Orthorhombic AgNaMnTe2 from first principles

This crystal was derived from AgTlMnTe2 (I-4m2; itself a constructed crystal) by replacing Tl by Na.

Method
We optimised the atoms and lattice with plane-wave PBEsol in VASP, keeping the symmetry. We then ran the hybrid HSE06 (VASP) on the result. For comparison we relaxed it with the machine-learned potential SevenNet-l3i5.

Computing times, on virtual CPUs of a shared Intel Xeon server
Method | k-points | One run
PBEsol (VASP) | 4×5×5 | not given
r2SCAN (VASP) | 4×5×5 | not given
HSE06 (VASP) | 3×3×3 | not given
SevenNet-l3i5 | n/a | under 1 s on 1 CPU
PBEsol+DMFT (w2dynamics) | 8×8×8 | 6.4 min on 8 CPUs
One run is the wall time to compute the 10-atom cell from scratch, at fixed geometry with those k-points, plus any analysis of its bands, orbitals and charges, which differs between methods. DMFT's k-points and times are for primitive cells, which can have fewer atoms, and one run covers its bands and all the iterations of its loop.

To within 0.02 Å, the relaxed crystal has the higher symmetry I-4m2. A machine-learned potential finds that this structure, once disturbed, distorts and gains at least 31 meV per atom. In a test of crystals so near a higher symmetry, about one in twenty had stopped over 1 meV per atom short of its minimum. Spin-orbit coupling is left out of the properties listed below, though the crystal holds Te. The formation energy's elemental references include antiferromagnetic fcc Mn. Bulk AgNaMnTe2 was computed with one antiparallel order, which can lower its symmetry. At its relaxed geometry under PBEsol, the parallel order ends about 185 meV per magnetic atom higher, and no other order was tried.

Structure
The crystal is orthorhombic (F222). Its 10-atom cell in POSCAR format:
AgNaMnTe2
1.0
4.2319 4.2319 0
-4.2347 4.2347 0
2.1173 -2.1173 7.2945
Mn Ag Te Na
2 2 4 2
Direct
0.25 0.5 0.5
0.75 0 0.5
0.75 0.5 0.5
0.25 0 0.5
0.5 0.871 0.7421
0.5 0.129 0.2579
0 0.371 0.7421
0 0.629 0.2579
0 0 0
0.5 0.5 0

Properties
Property | PBEsol | HSE06 | SevenNet-l3i5
Band gap (eV) | 0.83 | 1.81 | n/a
Formation energy (eV/atom) | −0.307 | n/a | −0.336
Volume per atom (Å³) | 26.14 | n/a | 28.37
Harmonic-mean hole mass (m_e) | 0.50 | n/a | n/a

In PBEsol the gap is indirect; the valence edge is mainly Te p; the conduction edge is mainly Mn d. r2SCAN-L in the program VASP has no result, as it failed a test of convergence. Dynamical mean-field theory (PBEsol+DMFT in w2dynamics; U = 6 eV and J = 0.76 eV on Mn d; a static U of 2 eV on Te p) describes the paramagnet at 600 K. Such results depend on U and J, and a gap is typically 0.6 eV off. The paramagnet is an insulator, whose gap is set by a wide band with few states. It has a gap of about 1.2 eV and unscreened d moments of up to 4.7 μB.

Stability
At 0 K, SevenNet-l3i5 finds it unstable, with imaginary vibration at the zone centre (down to 34i cm⁻¹).